Relaxed surfaces of LiAlZnMgS4 (I-4)

Miller indices refer to the conventional cell with roughly a = 5.5 Å, c = 10.7 Å. A slab's termination, or an adsorbate's site, needn't be the most stable one. Unless it was free, the lattice is the bulk crystal's, which may come from another functional.

A (110) slab (3 Al, 3 Li, 3 Mg, 12 S and 3 Zn atoms), relaxed in r2SCAN with the first 8 atoms held:
24
Lattice="6.595 0 0 -1.92 6.3093 0 0 0 24.302" pbc="T T F"
Li 0 0 11.148
Al 2.337 3.155 11.148
S 2.412 5.412 11.086
S 0.199 2.426 11.21
S 3.406 2.44 13.007
Mg 3.297 0 13.111
Zn -0.96 3.155 13.111
S -0.925 5.495 13.216
S 0.022 2.299 7.095
S 2.48 5.599 7.19
Li 2.215 3.212 7.395
Al 6.28 0.252 7.662
Mg -0.943 3.162 9.146
S -0.83 5.593 9.074
Zn 1.417 6.299 9.13
S 3.356 2.331 9.308
S 0.109 2.263 14.997
Al 0.004 0.006 15.092
S 2.541 5.562 15.135
Li 2.375 3.134 15.221
Zn 3.101 0.359 16.618
Mg 5.381 3.266 16.744
S -0.864 5.651 16.963
S 3.294 2.415 17.336

A (110) slab (6 Al, 6 Li, 6 Mg, 24 S and 6 Zn atoms), relaxed in r2SCAN:
48
Lattice="7.8525 0 0 0 10.5977 0 0 0 26.0988" pbc="T T F"
S 0.018 4.391 6.963
S 3.87 9.62 6.992
Zn 2.956 7.961 7.915
Mg 0.063 2.557 8.339
Al 7.772 5.484 8.815
Al 3.959 0.064 8.944
S 5.991 6.795 9.013
S 5.902 1.259 9.054
S 1.956 1.196 9.162
Li 4.164 5.283 9.228
S 2.007 6.506 9.204
Li 7.776 10.35 9.335
S 0.036 3.974 10.696
S 4.002 9.392 10.887
Zn 1.94 2.565 11.039
Zn 5.834 7.896 10.992
Mg 5.898 2.552 11.115
S 3.862 3.908 11.158
Mg 2.048 7.969 11.177
S 7.798 9.167 11.314
S 5.75 6.538 12.927
S 1.844 1.23 12.975
Al 3.924 5.227 13
Li 7.831 5.243 12.976
S 2.082 6.528 13.124
Al 0.002 10.526 13.098
Li 3.948 10.542 13.122
S 6.029 1.24 13.172
S 3.981 3.868 14.785
Mg 1.879 2.67 14.922
S 0.064 9.207 14.941
Mg 5.881 7.851 14.984
Zn 5.944 2.597 15.106
Zn 1.986 7.864 15.06
S 7.776 4.093 15.212
S 3.89 9.273 15.403
Li 4.002 5.052 16.763
S 1.919 1.207 16.895
S 1.97 6.494 16.936
Li 7.615 10.582 16.871
S 5.877 6.558 17.045
S 5.787 1.497 17.085
Al 7.82 5.363 17.155
Al 4.007 0.185 17.284
Mg 3.863 7.856 17.76
Zn 0.97 2.662 18.184
S 0.056 4.321 19.107
S 3.909 9.69 19.135

A (101) slab (6 Al, 6 Li, 6 Mg, 24 S and 6 Zn atoms), relaxed in r2SCAN with the first 20 atoms held:
48
Lattice="6.595 0 0 -1.92 10.0732 0 0 0 29.0751" pbc="T T F"
S -0.075 1.695 11.418
S 2.262 6.731 11.418
Li 4.257 1.085 12.078
Li 0 6.121 12.078
S 3.189 3.144 12.816
S -1.069 8.181 12.816
Zn 0.96 2.615 13.308
Zn 3.297 7.652 13.308
S -0.199 4.554 13.93
S 2.138 9.59 13.93
Al 4.257 4.146 14.538
Al 0 9.182 14.538
S 0.925 1.068 15.067
S 3.263 6.104 15.067
Mg 5.217 0.639 15.767
Mg 0.96 5.676 15.767
S 4.182 2.78 16.337
S -0.075 7.816 16.337
Li 1.92 2.17 16.997
Li 4.257 7.206 16.997
Li 6.327 0.005 7.424
S 5.556 2.128 7.821
S 1.341 7.192 7.776
Zn -0.531 6.696 8.813
Zn 3.615 1.758 8.884
S 2.169 3.486 8.928
S 4.522 8.43 9.037
Al 2.329 8.018 9.544
Al 0.069 3.008 9.559
S 5.607 4.947 10.169
S 1.355 10.005 10.183
Mg 3.252 4.597 10.812
Mg -0.969 9.646 10.872
S 0.861 4.229 17.733
S 3.224 9.28 17.756
Zn 0.991 8.811 18.181
Zn 5.265 3.64 18.264
S 4.028 5.6 18.779
S 1.702 0.612 18.91
Al 1.891 5.19 19.521
Al 6.128 0.218 19.553
S 0.91 7.221 19.927
S 5.196 2.182 20.075
Mg 5.149 7.052 20.277
Mg 2.817 2.207 20.358
S 1.876 4.08 21.384
S 4.254 8.95 21.363
Li 2.169 8.064 21.662

A (102) slab (6 Al, 6 Li, 6 Mg, 24 S and 6 Zn atoms), relaxed in r2SCAN with the first 16 atoms held:
48
Lattice="5.5526 0 0 0 15.3504 0 0 0 24.066" pbc="T T F"
S 4.194 1.853 10.993
Al 0 3.658 11.045
S 4.282 5.527 11.036
Zn 0 7.496 11.045
Li 0 11.333 11.045
S 4.047 13.246 10.995
Mg 0 15.171 11.045
S 4.134 9.358 11.156
S 1.27 3.562 12.912
S 1.418 7.519 12.91
Li 2.776 1.65 12.962
Mg 2.776 5.487 12.962
Al 2.776 9.325 12.962
S 1.506 11.194 12.953
Zn 2.776 13.163 12.962
S 1.358 15.024 13.073
S 3.942 1.9 7.014
S 4.215 5.859 6.988
S 4.271 9.526 7.166
S 4.014 13.326 7.23
Li 5.296 0.01 7.35
Mg 5.248 3.743 7.521
Al 5.225 7.615 7.669
Zn 5.225 11.551 7.743
Zn 2.869 1.791 8.991
Li 2.81 5.594 9.019
S 1.339 7.562 9.101
Mg 2.77 9.546 9.126
S 1.444 11.545 9.13
Al 2.795 13.41 9.088
S 1.479 15.228 9.099
S 1.378 3.687 9.256
S 4.07 9.198 14.799
S 4.18 13.168 14.844
S 4.304 1.49 14.854
Zn 5.545 3.427 14.879
Al 0.037 14.922 14.932
S 4.162 5.344 14.987
Li 0.027 7.358 15.011
Mg 0.049 11.167 14.996
Mg 2.483 1.424 16.395
Al 2.439 5.385 16.359
Zn 2.398 9.205 16.38
Li 2.527 12.935 16.655
S 1.366 3.527 16.816
S 1.159 14.906 16.838
S 1.484 7.191 16.997
S 1.293 10.981 17.01

A (112) slab (4 Al, 4 Li, 4 Mg, 16 S and 4 Zn atoms), relaxed in r2SCAN with the first 12 atoms held:
32
Lattice="6.595 0 0 0 7.8525 0 0 0 26.856" pbc="T T F"
Li 1.92 0 11.129
Zn 5.217 1.963 11.129
Al 1.92 3.926 11.129
Mg 5.217 5.889 11.129
S 1.845 3.988 13.387
S 5.183 1.859 13.469
S 5.109 5.994 13.569
S 1.721 7.791 13.554
Al 6.177 0 14.283
Mg 2.88 1.963 14.283
Li 6.177 3.926 14.283
Zn 2.88 5.889 14.283
S 3.443 1.893 7.09
S 6.474 7.763 7.149
S 3.319 6.028 7.19
Al 4.339 0.034 7.934
Mg 1.307 1.618 8
Li 3.974 3.947 8.045
Zn 1.34 6.346 8.121
S 4.209 0.066 10.238
S 0.836 2.103 10.343
S 0.91 5.766 10.301
S 4.062 3.868 10.441
S 2.825 5.919 16.503
S 6.153 7.798 16.613
S 2.66 2.103 16.715
Zn 0.391 2.024 17.026
S 5.733 3.906 17.05
Li 3.847 0.063 17.231
Al 3.462 4.065 17.643
Mg 0.82 5.548 17.825
S 2.306 4.477 19.436
